Relaxed surfaces of In4Te3 (Pnnm)

Miller indices refer to the conventional cell with roughly a = 12.8 Å, b = 15.6 Å, c = 4.4 Å. A slab's termination, or an adsorbate's site, needn't be the most stable one. Unless it was free, the lattice is the bulk crystal's, which may come from another functional.

A (121) slab (48 In and 36 Te atoms), relaxed in r2SCAN+rVV10 with the first 34 atoms held:
84
Lattice="13.5888 0 0 2.9203 17.8253 0 0 0 26.7126" pbc="T T F"
In 2.108 3.761 11.24
Te 2.94 8.039 11.184
In 11.958 1.76 11.371
In 9.379 4.143 11.632
In 5.64 2.142 11.763
Te 7.729 15.69 11.819
Te 8.238 0.906 12.123
Te 1.355 1.199 12.246
Te 14.523 16.406 12.202
In 13.894 12.095 12.32
In 6.624 12.633 12.421
In 3.449 15.144 12.517
In 3.563 5.568 12.78
In 12.44 14.378 12.971
In 10.244 16.127 13.043
Te 6.305 9.261 13.164
Te 13.187 9.526 13.34
Te 9.61 12.216 13.373
Te 2.904 12.48 13.549
In 12.553 5.614 13.67
In 10.357 7.363 13.742
In 5.646 16.174 13.932
In 5.759 6.597 14.196
In 2.585 9.108 14.292
In 8.903 9.647 14.393
Te 4.933 2.717 14.467
Te 8.274 5.336 14.51
Te 11.639 3.01 14.589
In 0.648 1.774 14.95
Te 1.48 6.052 14.894
In 13.418 17.598 15.08
In 7.919 2.156 15.342
In 4.18 0.155 15.473
Te 6.268 13.703 15.528
Te 14.631 7.207 7.096
In 13.415 4.202 7.647
Te 9.154 17.786 7.95
In 3.321 6.016 8.132
Te 13.07 0.83 8.39
Te 2.756 3.28 8.503
In 8.398 14.708 8.698
In 14.023 16.83 9.218
In 15.085 14.271 9.254
Te 7.782 11.407 9.468
In 4.642 17.46 9.525
In 5.388 7.105 9.61
Te 14.731 11.544 9.637
Te 11.326 14.227 9.643
In 11.288 17.254 9.587
In 14.003 7.647 9.807
Te 4.341 14.604 9.813
In 4.385 0.322 10.066
In 7.42 8.83 10.483
In 11.908 9.353 10.606
In 10.364 11.722 10.571
Te 6.497 4.654 10.738
In 4.099 11.135 10.735
Te 9.799 7.335 10.79
Te 13.126 5.024 10.856
Te 12.998 14.406 15.923
Te 9.671 16.717 15.857
In 5.109 10.607 15.977
Te 16.301 17.087 15.974
In 12.434 10.02 16.141
In 10.889 12.389 16.107
In 15.377 12.912 16.229
In 1.903 3.594 16.646
Te 4.867 7.138 16.9
In 8.794 14.094 16.906
In 11.509 4.487 17.126
Te 11.471 7.515 17.069
Te 8.066 10.198 17.076
In 3.821 14.637 17.103
In 4.566 4.282 17.188
Te 15.015 10.334 17.245
In 8.774 4.911 17.494
In 7.712 7.471 17.459
In 14.399 7.034 18.015
Te 3.533 0.636 18.21
Te 6.807 3.086 18.323
In 5.887 15.726 18.581
Te 13.643 3.956 18.763
In 9.382 17.54 19.066
Te 8.166 14.535 19.617

A (100) slab (16 In and 12 Te atoms), relaxed in r2SCAN+rVV10:
28
Lattice="4.4544 0 0 0 15.7131 0 0 0 26.5188" pbc="T T F"
In 2.227 10.637 7.986
In 2.227 15.13 8.165
Te 0 12.387 8.436
Te 0 6.295 8.477
Te 0 1.596 8.616
In 2.227 3.774 8.737
In 2.227 7.96 8.734
In 0 11.296 11.168
In 0 0.628 11.303
Te 2.227 9.359 11.303
Te 2.227 14.548 11.319
Te 2.227 4.307 11.729
In 0 6.611 11.866
In 0 2.818 13.029
In 0 12.896 13.49
In 0 9.102 14.653
Te 2.227 11.406 14.789
Te 2.227 1.165 15.2
Te 2.227 6.354 15.216
In 0 15.085 15.215
In 0 4.418 15.351
In 2.227 7.753 17.785
In 2.227 11.939 17.782
Te 0 14.117 17.902
Te 0 9.418 18.042
Te 0 3.327 18.082
In 2.227 0.584 18.354
In 2.227 5.076 18.533

A (410) slab (64 In and 48 Te atoms), relaxed in r2SCAN+rVV10 with the first 40 atoms held:
112
Lattice="4.4544 0 0 0 64.1503 0 0 0 27.1401" pbc="T T F"
Te 0 31.546 11.284
Te 2.227 62.825 11.447
Te 0 12.342 11.476
Te 2.227 44.745 11.504
In 0 60.384 11.54
In 2.227 10.599 11.857
In 2.227 27.899 12.139
Te 0 26.156 12.519
Te 2.227 39.823 12.549
In 0 42.264 12.456
Te 2.227 57.903 12.491
Te 0 6.952 12.712
In 0 48.539 12.903
In 0 56.119 13.055
In 0 36.133 13.193
In 2.227 14.468 13.311
In 2.227 22.951 13.278
Te 0 21.088 13.459
Te 2.227 34.381 13.526
In 2.227 4.67 13.583
In 2.227 18.433 13.557
Te 2.227 52.872 13.614
Te 0 2.014 13.681
In 2.227 8.635 13.829
In 2.227 0.152 13.862
In 0 51.12 13.947
In 0 31.135 14.085
In 0 38.714 14.237
Te 0 16.151 14.429
Te 2.227 29.35 14.649
Te 2.227 47.43 14.591
Te 0 61.097 14.621
In 0 44.989 14.685
In 2.227 59.354 15.002
In 2.227 12.503 15.283
In 0 26.869 15.6
Te 2.227 42.508 15.636
Te 0 10.761 15.664
Te 2.227 24.428 15.694
Te 0 55.707 15.856
In 2.227 29.43 6.884
Te 2.227 18.631 7.03
Te 0 50.904 7.222
Te 2.227 59.805 7.695
In 0 17.015 7.893
Te 0 27.375 7.896
Te 2.227 14.685 8.032
In 0 4.852 8.11
In 2.227 49.153 8.097
Te 0 46.948 8.169
In 2.227 44.624 8.344
In 0 12.159 8.382
In 0 61.302 8.517
Te 0 42.207 8.942
In 2.227 40.494 9.068
Te 2.227 55.224 9.102
Te 0 22.375 9.188
Te 2.227 9.274 9.3
In 2.227 26.264 9.418
In 0 57.625 9.468
In 0 7.383 9.778
In 0 63.841 9.767
In 2.227 19.909 9.912
In 2.227 29.85 9.896
In 0 51.721 9.982
Te 0 36.29 10.211
In 2.227 38.027 10.297
Te 2.227 4.096 10.402
In 2.227 23.589 10.521
In 2.227 33.641 10.534
In 2.227 15.494 10.728
Te 0 17.416 10.728
In 0 2.3 10.814
Te 2.227 49.982 10.832
In 0 54.4 10.796
In 0 46.516 10.986
In 0 40.737 16.154
In 0 20.803 16.326
In 0 32.853 16.344
Te 2.227 37.271 16.308
Te 0 5.687 16.412
In 2.227 7.609 16.413
In 2.227 53.612 16.606
In 2.227 63.664 16.619
Te 2.227 19.007 16.738
In 2.227 49.226 16.844
Te 0 50.964 16.929
In 2.227 3.194 17.228
In 0 35.533 17.158
In 2.227 57.403 17.244
In 0 15.719 17.362
In 0 23.413 17.373
In 0 29.628 17.673
In 2.227 60.989 17.722
Te 2.227 13.829 17.84
Te 0 0.727 17.952
Te 2.227 32.029 18.038
In 2.227 46.759 18.072
Te 0 45.046 18.198
In 0 25.951 18.623
In 0 10.944 18.758
In 2.227 42.629 18.796
In 0 18.251 19.03
In 2.227 38.1 19.043
Te 0 40.305 18.971
Te 2.227 8.418 19.108
In 0 6.088 19.247
Te 0 59.878 19.244
Te 2.227 27.448 19.446
Te 0 36.349 19.918
Te 2.227 4.472 20.111
In 2.227 57.823 20.256

A (321) slab (64 In and 48 Te atoms), relaxed in r2SCAN+rVV10 with the first 48 atoms held:
112
Lattice="18.0629 0 0 -6.5907 17.319 0 0 0 28.0539" pbc="T T F"
Te 8.408 3.184 11.557
In 4.052 3.325 11.552
In 1.008 0.536 11.748
Te 5.765 15.929 11.811
Te 9.336 7.305 11.989
In 1.211 11.783 12.081
Te 1.403 4.053 12.32
In 5.373 7.44 12.29
Te -2.168 12.538 12.267
In 15.503 4.339 12.484
In 3.048 16.468 12.698
Te 2.656 8.269 12.915
In -4.885 13.367 12.892
Te -0.915 16.754 12.862
In -0.724 9.024 13.1
Te 9.215 13.502 13.192
In 6.07 2.952 13.433
Te 12.785 4.878 13.371
In 3.026 0.163 13.63
Te 16.733 0.304 13.625
In 13.538 1.101 13.913
Te 14.144 9.232 13.922
In 11.806 11.122 13.876
In 6.565 14.195 13.993
In 9.406 4.988 14.141
In 9.788 9.213 14.061
Te 2.209 14.176 14.132
In 4.547 12.285 14.178
Te 6.211 5.785 14.429
In 1.855 5.926 14.424
In -1.189 3.137 14.621
Te 10.159 1.211 14.683
Te 7.139 9.906 14.861
In -0.986 14.384 14.954
Te -4.365 15.139 15.139
Te -0.794 6.654 15.192
In 3.176 10.041 15.162
In 13.306 6.94 15.356
In 7.441 1.75 15.57
Te 3.479 2.036 15.734
Te 0.459 10.87 15.787
In 10.981 15.968 15.764
In -2.92 11.625 15.973
Te 7.018 16.103 16.065
Te 10.589 7.479 16.243
In 3.873 5.552 16.306
In 0.829 2.764 16.502
Te 14.536 2.905 16.497
Te 7.53 3.205 7.145
In 4.447 3.881 7.316
Te -3.569 12.408 7.714
In -1.08 6.515 7.872
Te 0.733 4.059 7.996
In 11.36 12.771 8.29
In 14.612 4.771 8.666
Te 8.109 13.325 8.886
Te 11.671 4.744 9.067
In 8.128 5.394 9.239
In -3.41 14.689 9.324
Te 4.075 1.476 9.429
In 6.928 1.778 9.361
Te 1.224 13.969 9.771
In -0.093 2.433 10.005
In 1.723 6.311 10.008
Te 4.886 5.678 10.091
In -3.562 10.945 10.107
Te 15.141 2.377 10.398
Te 11.433 10.646 10.45
In 5.823 13.52 10.385
In 1.491 16.786 10.422
Te 12.197 15.016 10.707
In -1.168 14.828 10.859
In 9.024 15.995 10.95
Te -1.64 6.643 11.05
In 8.847 11.562 11.03
In 14.076 8.33 11.116
In 11.522 2.507 11.202
In 11.93 6.582 11.151
Te 4.336 11.39 11.246
In 6.811 9.789 11.841
In 9.543 13.619 16.213
Te 12.018 12.018 16.808
In 11.423 3.582 16.852
In 2.277 15.078 16.938
In 4.424 16.826 16.903
In 7.507 11.846 17.024
Te -0.069 16.765 17.004
In 7.329 7.413 17.104
In -0.542 8.58 17.195
Te 4.156 8.392 17.347
In 14.862 6.622 17.631
Te 4.92 12.762 17.604
Te 7.803 3.712 17.656
In 10.53 9.888 17.669
In 1.852 12.463 17.947
Te -0.005 0.411 17.963
In 4.974 3.656 18.049
In -3.433 17.097 18.046
Te -2.933 9.439 18.283
Te 0.807 4.613 18.625
In 16.016 4.311 18.693
In 1.7 8.719 18.73
In 14.817 0.695 18.815
Te 11.273 1.345 18.987
Te 8.244 10.083 19.168
In 8.333 1.318 19.388
In 4.993 10.637 19.764
Te 4.148 2.03 20.058
In -0.629 16.893 20.182
Te 1.86 11 20.34
In 0.435 2.208 20.738
Te 15.414 2.884 20.909

A (110) slab (32 In and 24 Te atoms), relaxed in r2SCAN+rVV10 with the first 34 atoms held:
56
Lattice="4.4544 0 0 0 20.2908 0 0 0 35.3987" pbc="T T F"
In 0 0.69 11.435
In 2.227 4.46 11.654
Te 2.227 14.123 12.017
Te 2.227 18.367 13.44
In 2.227 7.739 13.803
In 0 11.509 14.022
Te 0 1.629 14.107
In 2.227 3.638 14.314
In 0 16.971 14.549
In 0 14.2 14.825
Te 0 6.373 14.95
Te 2.227 10.191 15.35
In 2.227 0.013 15.939
Te 2.227 14.003 16.835
In 2.227 3.888 17.112
In 0 8.436 17.346
Te 0 17.998 17.261
Te 0 2.323 18.138
In 0 11.886 18.053
In 2.227 16.434 18.287
Te 2.227 6.319 18.564
In 2.227 0.018 19.46
Te 2.227 10.131 20.048
Te 0 13.949 20.449
In 0 6.122 20.574
In 0 3.351 20.85
In 2.227 16.684 21.084
Te 0 18.693 21.292
In 0 8.813 21.377
In 2.227 12.583 21.596
Te 2.227 1.955 21.959
Te 2.227 6.199 23.381
In 2.227 15.862 23.744
In 0 19.632 23.963
In 2.227 15.933 6.607
In 0 0.142 7.737
Te 0 14.418 8.163
In 0 3.789 8.295
Te 2.227 18.407 8.594
In 2.227 12.308 9.354
Te 2.227 2.064 9.999
Te 0 5.941 10.492
In 0 18.226 10.665
In 0 15.416 10.791
In 2.227 8.58 11.127
Te 0 10.575 11.288
Te 0 9.909 24.048
In 0 4.738 24.371
In 2.227 12.309 24.39
In 0 1.967 24.904
Te 0 14.473 25.071
Te 2.227 18.341 25.259
In 2.227 8.389 25.581
Te 2.227 1.729 26.898
Te 0 6.115 27.217
In 2.227 4.413 27.281

A (210) slab (32 In and 24 Te atoms), relaxed in r2SCAN+rVV10 with the first 24 atoms held:
56
Lattice="4.4544 0 0 0 33.9474 0 0 0 27.6925" pbc="T T F"
In 0 13.674 11.718
In 2.227 26.283 11.67
In 0 4.694 11.893
In 2.227 22.342 12.162
In 0 7.424 12.441
In 2.227 30.355 12.382
Te 2.227 3.034 12.545
Te 0 19.75 12.751
Te 2.227 11.411 13.112
Te 0 28.713 13.079
In 2.227 17.954 13.274
In 0 33.895 13.696
In 0 9.762 13.997
In 2.227 25.704 14.418
Te 0 14.944 14.613
Te 2.227 32.246 14.58
Te 0 23.907 14.942
Te 2.227 6.676 15.148
In 0 2.286 15.252
In 2.227 13.303 15.31
In 2.227 21.315 15.53
In 0 5.016 15.8
In 2.227 17.374 16.022
In 0 29.984 15.975
Te 2.227 25.548 7.292
In 2.227 6.176 8.085
In 0 24.045 8.41
Te 0 29.522 8.559
Te 2.227 21.653 8.931
Te 0 4.276 9.04
In 0 16.835 9.122
In 2.227 27.79 9.252
In 2.227 1.95 9.654
In 0 19.814 9.703
In 2.227 31.629 9.929
In 0 10.464 10.359
Te 2.227 8.147 10.562
Te 0 33.579 10.749
Te 2.227 16.06 11.097
Te 0 24.417 11.184
Te 0 19.24 16.508
Te 2.227 27.597 16.596
Te 0 10.079 16.944
Te 2.227 1.563 17.13
In 0 33.194 17.334
In 2.227 12.028 17.764
In 2.227 7.76 18.038
In 0 23.843 17.989
In 2.227 15.867 18.44
In 0 26.822 18.57
Te 0 5.434 18.652
Te 2.227 22.004 18.762
Te 0 14.135 19.134
In 0 19.612 19.282
In 2.227 3.534 19.607
Te 2.227 18.11 20.4

A (210) slab (32 In and 24 Te atoms), relaxed in r2SCAN+rVV10 with the first 24 atoms held:
56
Lattice="4.4544 0 0 0 33.9474 0 0 0 27.6925" pbc="T T F"
In 0 13.674 11.718
In 2.227 26.283 11.67
In 0 4.694 11.893
In 2.227 22.342 12.162
In 0 7.424 12.441
In 2.227 30.355 12.382
Te 2.227 3.034 12.545
Te 0 19.75 12.751
Te 2.227 11.411 13.112
Te 0 28.713 13.079
In 2.227 17.954 13.274
In 0 33.895 13.696
In 0 9.762 13.997
In 2.227 25.704 14.418
Te 0 14.944 14.613
Te 2.227 32.246 14.58
Te 0 23.907 14.942
Te 2.227 6.676 15.148
In 0 2.286 15.252
In 2.227 13.303 15.31
In 2.227 21.315 15.53
In 0 5.016 15.8
In 2.227 17.374 16.022
In 0 29.984 15.975
Te 2.227 25.563 7.283
In 2.227 6.115 8.092
In 0 24.056 8.395
Te 0 29.527 8.535
Te 2.227 21.657 8.92
Te 0 4.173 9.051
In 0 16.884 9.152
In 2.227 27.789 9.254
In 0 19.851 9.711
In 2.227 1.89 9.75
In 2.227 31.577 9.889
In 0 10.456 10.369
Te 2.227 8.121 10.552
Te 0 33.6 10.747
Te 2.227 16.063 11.095
Te 0 24.414 11.171
Te 0 19.243 16.521
Te 2.227 27.594 16.597
Te 0 10.058 16.946
Te 2.227 1.589 17.141
In 0 33.201 17.324
In 2.227 12.08 17.803
In 2.227 7.82 17.943
In 0 23.806 17.981
In 2.227 15.868 18.438
In 0 26.773 18.541
Te 0 5.536 18.641
Te 2.227 22 18.772
Te 0 14.13 19.158
In 0 19.601 19.298
In 2.227 3.595 19.6
Te 2.227 18.094 20.409

A (310) slab (48 In and 36 Te atoms), relaxed in r2SCAN+rVV10 with the first 30 atoms held:
84
Lattice="4.4544 0 0 0 48.8563 0 0 0 26.5891" pbc="T T F"
Te 2.227 11.938 11.161
Te 2.227 25.131 11.299
In 2.227 36.096 11.686
In 2.227 40.068 11.677
Te 0 47.608 11.791
In 0 23.387 11.976
Te 0 33.452 11.955
In 0 9.522 12.27
In 0 15.814 12.313
In 2.227 31.606 12.255
Te 2.227 7.093 12.52
Te 2.227 20.183 12.743
In 2.227 44.023 12.878
In 0 18.456 13.188
Te 0 28.456 13.219
In 0 3.452 13.401
Te 0 42.309 13.37
In 2.227 26.741 13.711
Te 2.227 1.724 13.846
Te 2.227 14.815 14.069
In 0 6.094 14.276
In 0 12.385 14.319
In 2.227 39.159 14.334
Te 0 37.312 14.634
In 0 47.377 14.613
Te 0 23.157 14.798
In 2.227 30.696 14.912
In 2.227 34.668 14.903
Te 2.227 45.633 15.29
Te 2.227 9.97 15.428
Te 2.227 39.781 7.188
Te 0 48.629 7.26
In 2.227 7.311 7.357
Te 0 12.84 7.622
In 0 30.992 7.806
Te 2.227 22.115 8.234
In 0 38.144 8.161
In 2.227 2.202 8.424
Te 2.227 35.785 8.382
In 2.227 11.062 8.502
In 0 24.477 8.46
In 2.227 47.542 8.604
In 0 33.815 8.934
Te 0 43.526 8.88
Te 0 8.947 8.955
Te 2.227 16.821 9.444
In 2.227 41.722 9.399
In 0 18.513 9.771
Te 2.227 30.138 9.812
In 2.227 5.648 9.943
In 0 21.348 9.982
In 0 27.819 10.156
In 0 13.714 10.377
In 2.227 45.389 10.438
Te 0 3.622 10.535
Te 0 38.282 10.949
In 2.227 0.678 11.111
In 2.227 21.23 15.478
Te 0 32.482 15.64
Te 0 18.286 16.054
In 0 8.194 16.212
In 2.227 25.375 16.152
In 0 42.945 16.433
In 0 0.559 16.607
In 2.227 16.26 16.646
In 0 3.395 16.818
Te 2.227 40.626 16.777
Te 2.227 5.087 17.145
In 2.227 29.042 17.19
Te 0 12.961 17.634
Te 0 27.238 17.709
In 0 36.949 17.655
In 2.227 23.223 17.985
In 2.227 10.846 18.087
In 0 46.287 18.129
In 2.227 19.706 18.165
Te 2.227 34.979 18.207
In 0 32.62 18.428
Te 2.227 48.649 18.355
In 0 39.772 18.783
Te 0 9.067 18.967
In 2.227 14.597 19.232
Te 0 22.136 19.329
Te 2.227 30.983 19.401

A (310) slab (80 In and 60 Te atoms), relaxed in r2SCAN+rVV10 with the first 30 atoms held:
140
Lattice="4.4544 0 0 0 48.8563 0 0 0 34.8469" pbc="T T F"
Te 2.227 45.633 15.29
Te 2.227 9.97 15.428
In 2.227 20.935 15.815
In 2.227 24.908 15.806
Te 0 32.447 15.92
In 0 8.226 16.105
Te 0 18.292 16.084
In 0 0.653 16.442
In 2.227 16.445 16.384
In 0 43.218 16.399
Te 2.227 40.788 16.649
Te 2.227 5.022 16.872
In 2.227 28.862 17.007
In 0 3.295 17.317
Te 0 13.295 17.348
Te 0 27.148 17.499
In 0 37.147 17.53
In 2.227 11.58 17.84
Te 2.227 35.42 17.975
Te 2.227 48.51 18.198
In 0 39.79 18.405
In 0 46.081 18.448
In 2.227 23.998 18.463
In 0 32.216 18.742
Te 0 22.151 18.763
Te 0 7.996 18.927
In 2.227 15.535 19.041
In 2.227 19.507 19.032
Te 2.227 30.472 19.419
Te 2.227 43.666 19.557
Te 2.227 39.758 7.221
Te 0 48.46 7.211
In 2.227 7.36 7.322
Te 0 12.783 7.809
In 0 30.927 7.8
Te 2.227 22.087 8.207
In 0 38.157 8.246
In 2.227 2.042 8.397
Te 2.227 35.796 8.389
In 0 24.51 8.567
In 2.227 47.429 8.589
In 2.227 11.028 8.758
In 0 33.788 8.85
Te 0 43.482 8.833
Te 0 8.897 9.027
In 2.227 41.698 9.402
Te 2.227 16.709 9.512
In 2.227 5.63 9.845
In 0 18.425 9.818
Te 2.227 30.14 9.823
In 0 21.253 9.881
In 0 27.783 10.169
Te 0 3.591 10.352
In 2.227 45.262 10.405
In 0 13.637 10.522
Te 0 38.325 11.027
In 2.227 0.455 11.109
Te 2.227 25.048 11.298
Te 2.227 11.941 11.46
In 2.227 36.027 11.611
In 2.227 40.186 11.763
Te 0 47.372 11.825
Te 0 33.532 11.877
In 0 23.199 11.957
In 0 9.418 12.192
In 2.227 31.683 12.214
In 0 15.846 12.256
Te 2.227 7.062 12.436
Te 2.227 20.194 12.761
In 2.227 44.024 12.906
In 0 3.522 13.208
In 0 18.486 13.224
Te 0 28.439 13.196
Te 0 42.306 13.38
Te 2.227 1.752 13.733
In 2.227 26.705 13.668
Te 2.227 14.86 14.041
In 0 6.133 14.217
In 0 12.365 14.339
In 2.227 39.143 14.362
In 0 47.382 14.632
Te 0 37.307 14.667
Te 0 23.144 14.799
In 2.227 30.696 14.878
In 2.227 34.643 14.869
In 2.227 5.799 19.978
In 2.227 9.746 19.969
Te 0 17.298 20.048
Te 0 3.135 20.18
In 0 41.917 20.215
In 2.227 1.299 20.485
In 0 28.077 20.508
In 0 34.309 20.63
Te 2.227 25.582 20.806
Te 2.227 38.69 21.114
In 2.227 13.737 21.179
Te 0 46.993 21.467
In 0 21.956 21.623
In 0 36.92 21.639
Te 0 12.003 21.651
In 2.227 45.275 21.941
Te 2.227 20.248 22.086
Te 2.227 33.38 22.411
In 2.227 8.759 22.633
In 0 24.596 22.591
In 0 31.025 22.655
In 0 17.244 22.89
Te 0 6.91 22.97
Te 0 41.926 23.022
In 2.227 0.256 23.084
In 2.227 4.415 23.236
Te 2.227 28.502 23.387
Te 2.227 15.394 23.549
In 2.227 39.987 23.738
Te 0 2.117 23.82
In 0 26.805 24.325
In 2.227 44.036 24.442
Te 0 36.851 24.495
In 0 12.66 24.678
Te 2.227 10.302 25.024
In 0 19.189 24.966
In 0 22.017 25.029
In 2.227 34.813 25.002
Te 2.227 23.733 25.335
In 2.227 47.601 25.444
Te 0 31.545 25.82
In 0 6.654 25.997
Te 0 45.817 26.014
In 2.227 29.414 26.089
In 0 15.932 26.28
In 2.227 41.869 26.258
In 2.227 38.401 26.45
Te 2.227 4.647 26.458
In 0 2.285 26.601
Te 2.227 18.355 26.64
In 0 9.515 27.047
Te 0 27.659 27.037
In 2.227 33.082 27.525
Te 2.227 0.685 27.626
Te 0 40.839 27.636

A (231) slab (64 In and 48 Te atoms), relaxed in r2SCAN+rVV10 with the first 40 atoms held:
112
Lattice="15.6262 0 0 7.6185 19.1686 0 0 0 26.3377" pbc="T T F"
In 13.016 0.198 11.133
In 17.991 13.151 11.167
In 5.125 10.203 11.444
Te 6.721 13.097 11.51
Te 4.213 6.863 11.645
Te 19.344 16.865 11.601
Te 1.75 0.512 11.737
Te 16.882 10.514 11.692
Te 14.374 4.281 11.828
In 15.969 7.175 11.894
In 3.103 4.226 12.171
In 8.079 17.179 12.204
In 7.737 4.315 12.848
Te 5.291 2.567 12.863
In 12.083 8.562 12.88
In 9.647 2.264 13.032
Te 7.722 9.237 12.968
Te 10.338 15.527 12.963
In 14.28 1.597 13.181
In 19.901 13.684 13.156
In 14.208 15.868 13.17
In 11.966 18.582 13.168
In 8.908 13.017 13.306
Te 10.833 6.044 13.37
Te 15.835 18.923 13.375
In 6.472 6.719 13.457
In 10.818 10.966 13.489
Te 13.264 12.715 13.475
In 18.095 17.271 14.133
In 15.452 11.055 14.167
In 18.212 8.107 14.444
Te 19.808 11.001 14.509
Te 17.3 4.767 14.645
Te 16.805 14.769 14.6
Te 14.342 8.418 14.692
Te 22.455 17.585 14.737
Te 11.834 2.185 14.828
In 13.43 5.079 14.894
In 16.19 2.13 15.171
In 21.166 15.083 15.204
In 11.597 1.06 7.232
Te 13.225 4.014 7.286
In 15.458 15.758 7.282
Te 15.885 10.307 7.41
Te 18.336 16.908 7.4
In 16.777 13.092 7.465
Te 4.045 2.449 7.881
In 11.345 8.731 8.156
In 3.669 5.251 8.358
Te 9.339 15.298 8.41
In 7.992 12.381 8.482
In 15.107 2.427 8.574
Te 16.749 6.333 8.64
Te 21.843 18.959 8.566
Te 6.791 9.093 8.666
Te 19.449 12.661 8.739
In 20.196 15.411 8.798
In 18.327 9.181 8.943
In 5.967 6.527 9.292
In 3.427 0.417 9.564
Te 12.906 17.587 9.795
In 12.232 4.408 9.876
Te 7.892 4.581 9.864
In 14.63 10.702 9.866
Te 10.468 11.194 9.906
In 16.921 17.674 9.94
In 7.072 15.74 10.035
In 16.799 3.839 10.203
In 7.31 0.874 10.327
In 11.401 15.126 10.277
Te 10.787 1.861 10.38
In 10.167 6.257 10.367
Te 13.437 8.148 10.389
In 8.979 8.849 10.421
Te 15.786 14.753 10.377
In 13.249 13.006 10.564
In 5.306 2.275 15.774
In 9.576 6.433 15.917
Te 5.118 7.133 15.948
Te 2.769 0.528 15.96
In 8.387 9.025 15.97
Te 7.768 13.421 15.957
In 11.245 14.407 16.011
In 7.154 0.155 16.061
In 17.382 11.442 16.135
In 19.102 18.71 16.303
Te 8.086 4.087 16.432
In 9.252 16.776 16.398
In 3.925 4.579 16.472
Te 10.663 10.701 16.474
In 6.323 10.873 16.462
Te 13.267 16.863 16.543
In 15.128 14.864 16.774
In 12.588 8.754 17.046
In 15.854 6.101 17.394
In 21.603 19.038 17.54
Te 14.732 2.62 17.599
Te 11.764 6.189 17.672
Te 17.432 8.948 17.697
In 19.074 12.854 17.764
Te 19.957 15.491 17.772
In 10.563 2.9 17.856
Te 16.834 19.152 17.928
In 14.886 10.031 17.98
In 7.21 6.55 18.181
Te 14.51 12.832 18.457
In 1.778 2.189 18.872
Te 2.67 4.974 18.927
Te 7.838 17.542 18.938
Te 5.33 11.267 19.051
In 6.958 14.222 19.106
In 10.715 18.691 19.055

A (221) slab (64 In and 48 Te atoms), relaxed in r2SCAN+rVV10 with the first 56 atoms held:
112
Lattice="15.6262 0 0 5.079 17.3341 0 0 0 29.4489" pbc="T T F"
Te 7.799 2.324 11.498
In 11.668 2.695 11.643
Te 6.752 10.897 11.7
In 18.509 11.246 11.891
In 1.735 0.542 12.008
In 15.555 4.244 12.349
Te 16.913 8.385 12.327
In 11.448 17.245 12.27
Te 15.804 16.976 12.489
In 14.622 12.783 12.622
Te 10.262 13.463 12.591
In 5.643 8.39 12.674
In 13.357 15.257 12.806
Te 4.29 4.658 12.889
Te 14.265 1.86 13.242
In 10.276 8.595 13.326
Te 13.372 10.388 13.54
In 9.012 11.068 13.509
In 17.991 15.462 13.458
Te 7.83 6.876 13.643
In 3 2.274 13.783
Te 6.721 15.467 13.805
In 12.186 6.607 13.861
In 16.82 5.976 14.124
In 5.125 12.605 14.241
Te 16.882 12.955 14.432
In 6.887 3.823 14.489
Te 10.756 4.194 14.633
Te 5.259 0.778 14.815
In 9.129 1.15 14.96
Te 4.213 9.352 15.017
In 15.969 9.701 15.208
In 19.901 16.331 15.325
Te 14.374 6.839 15.644
In 8.908 15.7 15.587
In 13.016 2.698 15.666
Te 13.264 15.431 15.806
In 12.083 11.238 15.939
Te 7.722 11.918 15.909
In 3.103 6.845 15.991
In 10.818 13.712 16.123
Te 1.75 3.112 16.207
Te 11.726 0.315 16.559
In 7.737 7.05 16.643
In 6.472 9.523 16.827
In 15.452 13.917 16.775
Te 10.833 8.843 16.858
Te 5.291 5.33 16.96
In 0.46 0.729 17.1
Te 4.181 13.922 17.122
In 9.647 5.062 17.179
In 14.28 4.431 17.441
In 18.212 11.06 17.558
Te 14.342 11.41 17.749
In 4.347 2.278 17.806
Te 8.217 2.649 17.951
Te 6.65 1.307 7.086
In 10.637 15.858 7.69
Te 15.924 7.674 8.09
In 3.767 1.844 8.192
In 14.346 4.838 8.29
Te 9.389 12.742 8.253
Te 13.375 1.482 8.971
In 8.348 0.76 9.127
Te 6.855 5.867 9.193
In 11.023 0.003 9.417
Te 13.11 15.048 9.359
In 8.824 10.538 9.809
Te 1.208 3.73 9.909
In 2.07 6.477 9.854
In 16.693 14.654 9.858
In 5.372 3.427 10.126
In 11.568 12.82 10.112
Te 15.966 11.977 10.232
Te 10.444 8.376 10.319
In 14.668 8.25 10.547
In 12.732 10.27 10.524
Te 9.234 17.056 10.475
In 14.994 0.033 10.654
In 4.685 6.771 10.653
In 7.721 14.25 10.788
Te 19.383 14.617 11.047
In 9.146 5.362 11.107
Te 13.291 5.768 11.311
Te 7.803 16.539 18.138
In 11.949 16.945 18.342
Te 17.338 7.69 18.402
In 13.373 8.056 18.661
In 16.647 4.939 18.794
In 16.409 15.535 18.796
In 8.363 12.037 18.925
In 6.427 14.057 18.902
Te 11.861 5.25 18.974
Te 10.651 13.93 19.13
Te 5.128 10.33 19.217
In 10.644 1.545 19.323
In 9.527 9.486 19.337
Te 14.808 1.243 19.54
In 4.401 7.652 19.591
In 12.27 11.769 19.64
In 19.025 15.83 19.595
In 4.992 4.969 20.032
Te 7.984 7.259 20.09
In 7.667 4.212 20.322
Te 14.239 16.44 20.256
Te 2.641 3.491 20.477
In 1.669 0.135 21.159
Te 11.705 9.564 21.196
In 12.249 3.129 21.257
Te 5.17 14.633 21.359
In 10.458 6.448 21.758
Te 9.365 3.666 22.363
